Relaxed point defects in Hf5CN4 (R-3m)

Each is one defect in a periodic cell, named by the atoms that it adds and removes. Nearby atoms may have rearranged, and its site needn't be the most stable one. Unless it was free, the lattice is the bulk crystal's, which may come from another functional.

Ag in place of one Hf atom (AgC9Hf44N36), relaxed in r2SCAN:
90
Lattice="4.8312 8.3678 0 -9.6623 0 0 0 -1.8595 13.1123" pbc="T T T"
Hf 0.003 0.025 0.015
Hf -4.828 2.79 -0.001
Hf -1.589 2.781 0.021
Hf 1.594 2.782 0.021
N -7.96 0.879 1.232
N -1.696 0.879 1.233
N 0.003 3.822 1.231
N -4.828 0.94 1.319
N -6.438 3.721 1.316
N -3.218 3.721 1.316
N -4.828 6.511 1.315
N -1.618 6.504 1.319
N 1.624 6.505 1.318
Hf -6.472 1.865 2.589
Hf -3.185 1.865 2.589
Hf -4.828 4.646 2.607
Hf -1.593 4.618 2.586
Hf 1.599 4.619 2.586
Hf 0.003 7.441 2.575
Hf -3.238 7.468 2.592
Hf 3.244 7.468 2.592
Ag 0.004 1.862 2.77
N 0.003 -0.155 3.937
N -6.443 0.004 3.866
N -3.214 0.004 3.866
N -4.828 2.786 3.864
N -1.744 2.869 3.935
N 1.75 2.869 3.935
N -3.213 5.584 3.866
N 0.003 5.575 3.87
N 3.219 5.584 3.866
Hf -8.052 0.93 5.249
Hf -1.605 0.93 5.249
Hf -4.828 0.936 5.257
Hf -6.418 3.73 5.303
Hf -3.239 3.731 5.303
Hf 0.003 3.718 5.251
Hf -4.828 6.486 5.303
Hf -1.612 6.507 5.258
Hf 1.617 6.507 5.258
C 0.003 1.862 6.543
C -8.046 -0.924 6.559
C -4.828 -0.929 6.55
C -1.611 -0.924 6.559
C -6.443 1.856 6.557
C -3.214 1.856 6.557
C -4.828 4.652 6.59
C -1.601 4.65 6.556
C 1.607 4.65 6.556
Hf -1.608 2.787 7.848
Hf 1.613 2.787 7.848
Hf 0.002 5.583 7.842
Hf -6.437 0.005 7.853
Hf -3.22 0.005 7.853
Hf 0.003 0.005 7.853
Hf -4.828 2.788 7.869
Hf -3.217 5.582 7.872
Hf 3.222 5.582 7.872
N -8.051 0.931 9.236
N -4.828 0.925 9.234
N -1.606 0.931 9.236
N -6.44 3.718 9.241
N -3.217 3.718 9.241
N 0.003 3.717 9.23
N -4.828 6.513 9.247
N -1.605 6.515 9.231
N 1.611 6.515 9.232
Hf -8.053 -0.925 10.523
Hf -4.828 -0.93 10.517
Hf -1.603 -0.925 10.523
Hf -6.433 1.865 10.52
Hf -3.224 1.865 10.52
Hf 0.003 1.855 10.523
Hf -4.828 4.645 10.526
Hf -1.608 4.65 10.514
Hf 1.614 4.65 10.514
N 0.003 5.578 11.733
N -6.45 0.004 11.804
N -3.206 0.004 11.804
N 0.003 0.004 11.805
N -4.828 2.792 11.806
N -1.603 2.781 11.804
N 1.608 2.781 11.804
N -3.224 5.588 11.807
N 3.23 5.588 11.807
Hf -6.438 3.72 13.106
Hf -3.218 3.72 13.106
Hf 0.003 3.773 13.062
Hf -1.562 6.484 13.063
Hf 1.567 6.484 13.063
